Relaxed structures from a DFT study of O on N's site at the threading screw (c-type) dislocation in GaN (P63mc)

They can include metastable forms and reference structures, such as a clean host or a free molecule. Learned potentials proposed many of the starting structures, and made any amorphous part.

The defect in the dipole's cell (Ga336N335O, net moment 1 μB), relaxed in r2SCAN:
672
Lattice="17.5781 -19.2567 2.5678 20.6375 19.2567 -2.5087 0 0 10.3674" pbc="T T T"
N 15.392 13.299 -1.384
N 16.968 10.537 -1.335
N 23.315 10.563 -1.304
N 24.902 13.325 -1.292
N 20.141 10.553 -1.242
N 18.557 13.31 -1.185
N 21.73 13.322 -1.159
N 23.306 16.09 -0.99
Ga 13.747 8.707 -0.913
Ga 26.521 8.724 -0.889
N 20.139 16.079 -0.945
Ga 15.349 11.453 -0.794
Ga 15.338 5.955 -0.657
Ga 24.912 5.989 -0.681
Ga 16.939 8.706 -0.681
Ga 23.326 8.728 -0.668
Ga 24.928 11.473 -0.732
Ga 20.133 8.718 -0.597
Ga 18.54 11.458 -0.615
Ga 21.734 11.469 -0.596
Ga 16.949 14.203 -0.565
Ga 18.534 5.967 -0.509
Ga 21.725 5.98 -0.514
Ga 20.138 14.21 -0.457
Ga 23.33 14.219 -0.508
Ga 23.308 3.243 -0.35
N 4.255 3.245 -0.251
Ga 16.942 3.217 -0.328
Ga 20.129 3.228 -0.281
Ga 18.548 16.953 -0.236
Ga 21.722 16.963 -0.223
Ga 12.194 0.464 0.02
Ga 15.374 0.469 -0.01
Ga 18.55 0.472 0.001
Ga 21.711 0.483 0.006
Ga 24.849 0.501 -0.026
N 32.799 3.191 0.013
N 7.499 3.236 0.058
N 9.265 0.391 0.233
Ga 2.641 2.291 0.232
Ga 23.37 -2.265 0.375
Ga 5.833 2.29 0.352
Ga 34.462 2.258 0.388
N 28.287 -3.126 0.517
Ga 13.819 -2.285 0.479
N 31.222 5.949 0.477
N 9.052 5.958 0.503
Ga 26.56 -2.236 0.612
Ga 31.231 2.21 0.67
N 29.552 3.182 0.667
N 10.618 8.714 0.698
N 29.657 8.724 0.735
Ga 24.973 -5.015 0.785
N 8.949 -3.15 0.775
N 10.738 3.221 0.808
Ga 32.866 5.002 0.849
N 7.433 -5.931 0.918
Ga 12.241 -5.027 0.906
Ga 10.633 -2.245 0.936
Ga 9.052 2.389 0.872
Ga 7.396 5.038 0.872
N 28.06 5.963 0.93
N 12.218 5.953 0.973
N 13.789 8.707 1.042
Ga 10.649 -7.777 1.14
Ga 26.569 -7.769 1.084
N 26.485 8.731 1.067
Ga 28.159 -4.978 1.199
N 31.438 -3.178 1.164
Ga 8.985 7.787 1.151
N 15.389 11.449 1.159
N 24.901 11.496 1.223
N 5.821 -3.167 1.315
N 26.43 3.239 1.333
Ga 29.701 5.005 1.315
N 15.365 5.928 1.3
N 24.879 5.979 1.273
N 16.959 8.694 1.273
N 23.305 8.73 1.285
N 18.552 11.468 1.338
Ga 9.064 -4.989 1.361
N 13.793 3.143 1.438
Ga 10.581 5.031 1.391
N 18.541 5.94 1.445
N 21.715 5.956 1.44
N 20.132 8.712 1.356
N 21.724 11.484 1.357
N 16.978 14.227 1.388
N 23.313 14.253 1.447
Ga 7.479 -7.776 1.497
Ga 29.739 -7.778 1.453
N 34.556 -3.18 1.526
Ga 12.16 7.795 1.539
Ga 28.114 7.8 1.544
N 20.142 14.238 1.497
Ga 29.835 -2.224 1.592
N 27.698 0.515 1.589
N 16.959 3.172 1.629
N 23.298 3.196 1.605
Ga 31.345 -5.042 1.697
N 7.168 -0.373 1.662
N 20.132 3.186 1.674
Ga 13.752 10.546 1.651
Ga 26.524 10.564 1.715
N 18.554 16.994 1.718
N 21.722 17.002 1.732
Ga 5.881 -5.034 1.784
N 4.179 -0.391 1.806
Ga 28.042 2.336 1.849
Ga 26.503 5.09 1.816
Ga 15.342 7.789 1.841
Ga 24.921 7.824 1.847
Ga 15.368 13.263 1.848
Ga 7.402 -2.254 1.888
N 1.054 -0.411 1.854
N 33.033 -0.387 1.863
N 36.134 -0.417 1.921
N 15.4 0.398 1.946
N 24.865 0.421 1.934
Ga 13.746 5.033 1.869
Ga 16.948 10.532 1.896
Ga 23.332 10.565 1.927
Ga 24.933 13.317 1.937
N 12.244 0.294 1.975
N 18.563 0.422 1.956
N 21.724 0.431 1.962
Ga 18.539 7.796 1.997
Ga 21.732 7.81 2
Ga 20.139 10.55 1.989
Ga 18.546 13.289 2.045
O 30.088 -0.373 2.073
Ga 12.224 2.223 2.054
Ga 16.941 5.047 2.097
Ga 23.322 5.069 2.078
Ga 21.737 13.304 2.071
Ga 4.26 -2.28 2.188
Ga 32.959 -2.293 2.164
N 2.632 2.354 2.188
Ga 20.133 5.057 2.16
Ga 23.33 16.057 2.238
N 15.403 -16.032 2.308
N 18.618 -16.021 2.251
N 17.004 -2.337 2.275
N 20.189 -2.327 2.257
N 23.382 -2.326 2.334
Ga 8.808 0.346 2.307
Ga 15.37 2.291 2.316
Ga 24.904 2.324 2.262
N 34.474 2.344 2.349
N 5.812 2.383 2.302
Ga 20.136 16.041 2.284
N 13.829 -2.362 2.431
Ga 18.547 2.303 2.394
Ga 21.727 2.314 2.389
N 17.003 -13.291 2.503
N 20.215 -13.282 2.51
N 18.603 -5.074 2.482
N 21.799 -5.067 2.531
N 18.606 -10.55 2.605
N 17.005 -7.817 2.628
N 20.207 -7.809 2.615
N 15.411 -5.084 2.581
N 26.597 -2.342 2.588
Ga 2.622 0.464 2.59
Ga 5.728 0.477 2.584
N 31.276 2.387 2.639
N 13.786 -13.303 2.655
N 23.428 -13.284 2.691
N 15.399 -10.56 2.684
N 21.814 -10.544 2.684
N 24.995 -5.056 2.74
Ga 16.987 -0.453 2.697
Ga 20.149 -0.446 2.698
Ga 23.302 -0.435 2.721
Ga 26.442 -0.433 2.745
Ga 34.58 0.444 2.697
Ga 37.699 0.456 2.67
Ga 17.024 -16.973 2.803
N 13.808 -7.823 2.793
N 23.408 -7.801 2.756
Ga 13.836 -0.459 2.751
Ga 31.608 0.531 2.751
N 8.967 2.273 2.828
N 7.425 5.066 2.826
N 32.855 5.078 2.805
N 12.196 -10.549 2.909
N 25.015 -10.544 2.917
N 12.229 -5.095 2.858
N 10.677 -2.422 2.897
N 26.598 -7.793 3.04
Ga 18.601 -3.204 2.974
Ga 21.78 -3.194 3.01
Ga 4.212 3.217 2.975
Ga 15.419 -14.231 3.126
Ga 18.611 -14.22 3.059
Ga 21.797 -14.216 3.146
N 10.608 -7.777 3.097
Ga 15.434 -3.213 3.064
Ga 10.715 -0.536 3.107
N 9.032 7.775 3.109
Ga 17.015 -11.474 3.237
Ga 20.202 -11.464 3.24
Ga 17.019 -5.965 3.201
Ga 20.198 -5.954 3.18
N 28.186 -5.058 3.153
Ga 24.966 -3.174 3.182
Ga 32.898 3.204 3.226
Ga 15.426 -8.727 3.34
Ga 18.609 -8.715 3.255
Ga 21.792 -8.706 3.323
Ga 23.378 -5.944 3.311
N 9.011 -4.994 3.322
Ga 7.382 3.185 3.271
N 29.641 5.019 3.274
Ga 13.824 -11.48 3.387
Ga 23.385 -11.463 3.403
N 29.782 -7.786 3.41
Ga 13.848 -5.981 3.381
Ga 12.298 -3.244 3.362
N 10.626 4.977 3.353
Ga 24.971 -8.706 3.54
N 7.435 -7.758 3.454
N 29.874 -2.503 3.507
N 12.202 7.761 3.497
N 28.07 7.788 3.502
Ga 12.236 -8.715 3.569
Ga 26.546 -5.948 3.61
N 31.413 -5.079 3.645
N 13.787 10.539 3.608
Ga 10.647 -11.481 3.681
Ga 10.654 -5.94 3.725
N 5.848 -4.982 3.743
Ga 28.147 -3.229 3.714
Ga 8.98 5.933 3.727
Ga 31.292 5.936 3.701
N 26.489 10.56 3.671
N 7.432 -2.171 3.847
N 27.968 2.281 3.796
N 13.792 4.991 3.827
N 26.456 5.054 3.771
N 15.373 7.771 3.797
N 24.892 7.808 3.801
N 16.964 10.542 3.849
N 15.378 13.309 3.801
Ga 9.064 -8.702 3.9
Ga 28.147 -8.704 3.874
Ga 29.652 3.192 3.875
Ga 10.571 8.709 3.926
N 20.139 10.556 3.942
N 23.313 10.565 3.881
N 24.9 13.326 3.893
Ga 29.74 -5.955 4.042
Ga 9.081 -3.168 3.98
Ga 29.773 -0.663 4.032
N 12.239 2.18 3.999
Ga 10.564 3.144 4
N 23.298 5.044 4.032
N 18.549 7.785 3.95
N 21.721 7.799 3.953
Ga 29.703 8.712 3.962
N 18.549 13.316 3.999
N 21.726 13.325 4.025
Ga 7.48 -5.934 4.146
N 32.982 -2.268 4.112
N 4.262 -2.232 4.144
N 16.96 5.017 4.051
N 20.132 5.031 4.113
N 24.866 2.288 4.217
Ga 12.151 5.939 4.2
Ga 28.111 5.962 4.159
N 20.124 16.085 4.24
N 23.3 16.092 4.195
N 15.375 2.249 4.27
N 18.548 2.267 4.348
N 21.716 2.278 4.343
Ga 13.747 8.707 4.27
Ga 26.523 8.723 4.295
Ga 31.374 -3.294 4.406
Ga 15.344 11.46 4.389
Ga 5.902 -3.178 4.541
N 2.658 0.504 4.543
N 5.856 0.539 4.516
Ga 15.339 5.956 4.527
Ga 24.915 5.992 4.506
Ga 16.938 8.708 4.503
Ga 23.326 8.73 4.517
Ga 24.928 11.474 4.452
N 37.692 0.493 4.624
Ga 26.497 3.261 4.557
Ga 20.132 8.72 4.587
Ga 18.536 11.462 4.568
Ga 21.732 11.471 4.588
Ga 16.938 14.211 4.617
N 13.77 -0.509 4.707
N 16.965 -0.491 4.651
N 20.142 -0.483 4.652
N 23.295 -0.478 4.673
N 26.393 -0.466 4.698
N 31.344 0.404 4.683
N 34.52 0.48 4.652
Ga 13.737 3.205 4.661
Ga 18.534 5.968 4.675
Ga 21.725 5.981 4.67
Ga 20.132 14.213 4.727
Ga 23.327 14.221 4.676
N 17.024 -16.915 4.76
Ga 34.528 -3.23 4.751
Ga 23.315 3.246 4.831
N 18.589 -3.229 4.929
Ga 7.511 -0.403 4.901
Ga 28.022 0.51 4.85
N 4.256 3.246 4.933
Ga 16.944 3.217 4.856
Ga 20.132 3.228 4.903
Ga 18.526 16.956 4.949
N 18.611 -14.171 5.014
N 15.385 -3.235 5.02
N 21.793 -3.223 4.967
Ga 4.268 -0.448 5.04
Ga 21.713 16.965 4.962
N 15.413 -14.177 5.081
N 21.807 -14.162 5.1
N 20.206 -5.964 5.135
N 25.004 -3.215 5.143
Ga 1.073 -0.461 5.086
Ga 32.928 -0.513 5.117
N 10.464 -0.406 5.087
N 17.008 -11.442 5.19
N 20.21 -11.435 5.193
N 18.607 -8.703 5.209
N 17 -5.97 5.155
Ga 36.111 -0.477 5.157
Ga 12.194 0.464 5.204
Ga 15.375 0.469 5.174
Ga 18.553 0.473 5.186
Ga 21.72 0.486 5.193
Ga 24.861 0.523 5.159
N 7.499 3.236 5.242
N 32.822 3.206 5.188
N 13.805 -11.447 5.342
N 15.402 -8.709 5.294
N 21.813 -8.701 5.277
N 13.792 -5.969 5.338
N 23.414 -5.96 5.268
N 12.163 -3.21 5.325
N 23.413 -11.442 5.357
N 9.265 0.391 5.418
Ga 2.643 2.291 5.416
Ga 15.438 -16.054 5.534
Ga 18.616 -16.046 5.479
N 12.197 -8.709 5.525
N 25.016 -8.709 5.497
Ga 16.998 -2.285 5.504
Ga 20.182 -2.278 5.485
Ga 5.834 2.29 5.536
N 10.607 -11.472 5.638
N 26.617 -5.946 5.571
Ga 23.368 -2.262 5.561
Ga 34.473 2.262 5.571
Ga 17.018 -13.3 5.732
Ga 20.199 -13.292 5.739
N 10.59 -5.941 5.684
Ga 18.603 -5.036 5.712
N 28.244 -3.16 5.677
Ga 13.819 -2.284 5.663
N 9.053 5.959 5.687
N 31.231 5.953 5.661
Ga 18.608 -10.543 5.836
N 28.196 -8.717 5.832
Ga 20.201 -7.786 5.846
Ga 15.42 -5.041 5.812
Ga 21.79 -5.028 5.761
Ga 26.551 -2.24 5.788
Ga 31.271 2.226 5.837
N 29.596 3.19 5.829
Ga 13.837 -13.303 5.881
Ga 23.38 -13.295 5.918
Ga 15.423 -10.55 5.913
Ga 21.794 -10.539 5.913
N 9.02 -8.706 5.857
Ga 17.015 -7.794 5.859
N 10.619 8.716 5.882
N 29.657 8.722 5.919
Ga 13.83 -7.797 6.023
Ga 23.387 -7.781 5.985
N 29.786 -5.941 6
Ga 24.971 -5.012 5.97
N 8.948 -3.15 5.959
N 10.739 3.221 5.992
Ga 32.874 5.008 6.037
Ga 12.237 -10.552 6.136
Ga 24.979 -10.545 6.146
N 7.432 -5.93 6.102
Ga 12.241 -5.027 6.09
Ga 10.633 -2.245 6.12
Ga 9.052 2.389 6.056
Ga 7.396 5.038 6.056
N 28.07 5.953 6.115
N 12.219 5.953 6.157
N 13.79 8.707 6.226
Ga 10.649 -7.776 6.324
Ga 26.565 -7.772 6.269
N 31.37 -3.154 6.343
Ga 8.986 7.788 6.335
N 26.488 8.725 6.251
N 15.391 11.449 6.342
Ga 28.144 -4.984 6.381
N 24.903 11.493 6.407
Ga 9.064 -4.988 6.545
N 5.818 -3.166 6.499
N 26.488 3.172 6.514
Ga 29.715 5 6.498
N 15.366 5.927 6.483
N 24.898 5.955 6.46
N 16.961 8.693 6.456
N 20.135 8.709 6.54
N 23.312 8.721 6.47
N 18.554 11.467 6.522
N 21.727 11.481 6.541
Ga 29.736 -7.779 6.635
N 13.794 3.143 6.622
Ga 10.581 5.031 6.575
N 18.545 5.938 6.629
N 21.723 5.95 6.624
N 16.983 14.228 6.571
N 23.315 14.251 6.63
Ga 7.479 -7.776 6.681
N 34.524 -3.168 6.708
Ga 29.725 -2.197 6.737
Ga 12.161 7.795 6.723
Ga 28.116 7.792 6.727
N 20.144 14.237 6.68
N 7.166 -0.372 6.846
N 16.963 3.17 6.813
N 23.321 3.185 6.789
Ga 13.755 10.545 6.835
Ga 31.324 -5.027 6.875
N 28.232 0.355 6.852
N 20.142 3.183 6.858
Ga 26.525 10.56 6.898
N 18.561 16.995 6.901
N 21.725 17.002 6.915
Ga 5.88 -5.034 6.968
N 1.036 -0.41 7.04
N 4.172 -0.391 6.99
Ga 28.119 2.285 7.008
Ga 26.525 5.052 6.994
Ga 15.343 7.789 7.025
Ga 24.929 7.809 7.03
Ga 15.373 13.263 7.03
Ga 7.401 -2.254 7.072
N 32.896 -0.38 7.078
N 36.084 -0.412 7.111
N 15.404 0.398 7.13
N 18.574 0.421 7.141
N 21.755 0.427 7.148
N 24.947 0.417 7.115
Ga 13.747 5.033 7.053
Ga 16.95 10.531 7.079
Ga 23.335 10.559 7.11
Ga 24.934 13.315 7.12
N 29.513 -0.284 7.24
N 12.246 0.294 7.159
Ga 12.226 2.223 7.238
Ga 18.541 7.794 7.181
Ga 21.735 7.806 7.183
Ga 20.141 10.548 7.173
Ga 18.549 13.288 7.228
Ga 16.943 5.046 7.281
Ga 20.138 5.054 7.343
Ga 23.331 5.06 7.263
Ga 21.74 13.302 7.254
N 18.621 -16.02 7.435
Ga 4.256 -2.28 7.372
N 20.198 -2.326 7.441
Ga 32.909 -2.298 7.35
N 2.627 2.354 7.372
Ga 23.332 16.056 7.421
N 15.41 -16.029 7.491
N 17.008 -2.337 7.458
N 23.403 -2.324 7.52
Ga 8.807 0.346 7.491
Ga 15.373 2.291 7.5
Ga 24.929 2.315 7.456
N 34.452 2.343 7.529
N 5.81 2.383 7.485
Ga 20.141 16.041 7.467
N 13.831 -2.361 7.614
Ga 18.553 2.302 7.578
Ga 21.739 2.311 7.573
N 17.006 -13.29 7.687
N 20.216 -13.281 7.694
N 18.606 -5.072 7.666
N 21.805 -5.063 7.715
N 13.792 -13.298 7.839
N 18.608 -10.549 7.789
N 17.006 -7.816 7.812
N 20.209 -7.807 7.799
N 15.413 -5.083 7.765
N 26.642 -2.355 7.761
Ga 2.612 0.464 7.774
Ga 5.724 0.477 7.768
N 31.239 2.403 7.83
N 23.429 -13.282 7.875
N 15.401 -10.557 7.867
N 21.816 -10.542 7.868
N 23.411 -7.797 7.94
N 25.005 -5.047 7.925
Ga 13.839 -0.459 7.934
Ga 16.994 -0.453 7.88
Ga 20.166 -0.445 7.881
Ga 23.349 -0.433 7.903
Ga 26.546 -0.437 7.879
Ga 34.503 0.444 7.878
Ga 31.375 0.529 7.885
Ga 37.671 0.454 7.853
Ga 17.028 -16.972 7.988
N 13.809 -7.822 7.977
N 12.229 -5.094 8.042
N 8.966 2.273 8.011
N 7.425 5.066 8.01
N 32.847 5.066 7.994
N 12.198 -10.547 8.093
N 25.017 -10.541 8.102
N 10.678 -2.422 8.08
Ga 18.613 -14.219 8.244
N 26.603 -7.785 8.226
Ga 15.437 -3.213 8.247
Ga 18.606 -3.202 8.158
Ga 21.793 -3.189 8.194
Ga 4.209 3.217 8.159
Ga 15.423 -14.229 8.311
Ga 21.798 -14.215 8.33
N 10.609 -7.778 8.281
N 28.205 -5.044 8.345
Ga 10.716 -0.535 8.29
N 9.032 7.776 8.293
Ga 17.017 -11.473 8.421
Ga 20.203 -11.463 8.423
Ga 18.611 -8.713 8.439
Ga 17.022 -5.964 8.385
Ga 20.202 -5.951 8.364
Ga 24.997 -3.162 8.371
Ga 32.875 3.187 8.419
Ga 15.427 -8.725 8.524
Ga 21.795 -8.704 8.507
Ga 23.386 -5.938 8.495
N 9.011 -4.995 8.506
Ga 12.299 -3.244 8.546
Ga 7.381 3.185 8.454
N 10.626 4.978 8.537
N 29.628 5.012 8.463
Ga 13.827 -11.478 8.571
Ga 23.386 -11.461 8.587
N 7.435 -7.76 8.638
N 29.786 -7.786 8.593
Ga 13.849 -5.98 8.565
Ga 24.975 -8.701 8.724
N 29.937 -2.451 8.693
N 12.202 7.761 8.681
N 28.067 7.788 8.684
Ga 12.237 -8.714 8.753
Ga 26.557 -5.937 8.795
N 31.419 -5.074 8.826
N 13.789 10.538 8.792
Ga 10.65 -11.48 8.865
Ga 10.654 -5.94 8.908
N 5.849 -4.983 8.926
Ga 28.201 -3.216 8.91
N 26.454 5.043 8.948
Ga 8.979 5.934 8.911
Ga 31.285 5.93 8.885
N 26.49 10.56 8.854
N 7.433 -2.172 9.031
N 27.936 2.24 8.969
N 13.791 4.991 9.01
N 15.373 7.77 8.981
N 24.893 7.804 8.983
Ga 9.064 -8.703 9.084
Ga 28.15 -8.702 9.057
Ga 29.611 3.191 9.08
N 18.55 7.783 9.134
N 21.722 7.797 9.136
Ga 10.572 8.71 9.109
Ga 29.702 8.711 9.145
Ga 29.752 -5.957 9.228
Ga 9.081 -3.169 9.163
N 12.238 2.18 9.182
Ga 10.563 3.144 9.184
N 16.959 5.016 9.235
N 23.297 5.04 9.215
Ga 7.481 -5.936 9.329
N 33.002 -2.267 9.296
N 4.263 -2.232 9.328
Ga 29.705 -0.668 9.325
N 20.131 5.03 9.296
Ga 28.102 5.964 9.342
N 24.855 2.276 9.407
Ga 12.151 5.939 9.384
N 15.374 2.249 9.454
N 18.545 2.267 9.531
N 21.71 2.276 9.525
Ga 31.402 -3.294 9.594
Ga 5.903 -3.178 9.724
N 2.657 0.504 9.725
N 5.856 0.539 9.7
Ga 26.482 3.257 9.748
N 16.963 -0.492 9.834
N 20.135 -0.485 9.833
N 26.328 -0.532 9.808
N 31.301 0.389 9.849
N 34.514 0.486 9.823
N 37.69 0.494 9.805
Ga 13.736 3.205 9.845
N 17.014 -16.916 9.944
Ga 34.539 -3.23 9.937
N 13.769 -0.51 9.89
N 23.278 -0.485 9.851
N 18.589 -3.23 10.113
N 21.793 -3.225 10.15
Ga 7.511 -0.403 10.084
Ga 27.912 0.5 10.093
N 18.608 -14.173 10.198
N 15.385 -3.236 10.204
Ga 4.268 -0.448 10.223
N 15.408 -14.182 10.266
N 21.806 -14.162 10.284
N 16.999 -5.971 10.339
N 20.206 -5.965 10.318
N 25.012 -3.219 10.333
Ga 1.072 -0.46 10.267
Ga 32.916 -0.503 10.269
Ga 36.106 -0.473 10.332
N 10.464 -0.406 10.269
N 17.006 -11.444 10.374
N 20.21 -11.436 10.376
N 18.607 -8.705 10.392
N 13.803 -11.451 10.526
N 23.413 -11.441 10.541
N 15.401 -8.711 10.478
N 21.814 -8.701 10.461
N 13.792 -5.97 10.521
N 23.415 -5.961 10.451
N 12.163 -3.211 10.509
Ga 15.423 -16.061 10.718
Ga 18.609 -16.048 10.663
N 12.196 -8.712 10.709
N 25.019 -8.706 10.681
Ga 16.997 -2.285 10.687
Ga 20.182 -2.28 10.668
N 10.605 -11.477 10.822
N 26.628 -5.937 10.756
Ga 17.014 -13.304 10.916
Ga 20.197 -13.293 10.923
N 10.59 -5.942 10.868
Ga 18.603 -5.037 10.895
Ga 21.79 -5.029 10.944
Ga 18.606 -10.545 11.019
N 9.02 -8.708 11.04
N 28.199 -8.715 11.015
Ga 17.014 -7.795 11.043
Ga 20.2 -7.787 11.029
Ga 15.42 -5.042 10.995
Ga 13.831 -13.31 11.065
Ga 23.38 -13.295 11.101
Ga 15.421 -10.553 11.097
Ga 21.793 -10.539 11.097
Ga 13.829 -7.798 11.207
Ga 23.387 -7.782 11.169
N 29.798 -5.939 11.186
Ga 12.235 -10.556 11.32
Ga 24.98 -10.544 11.329
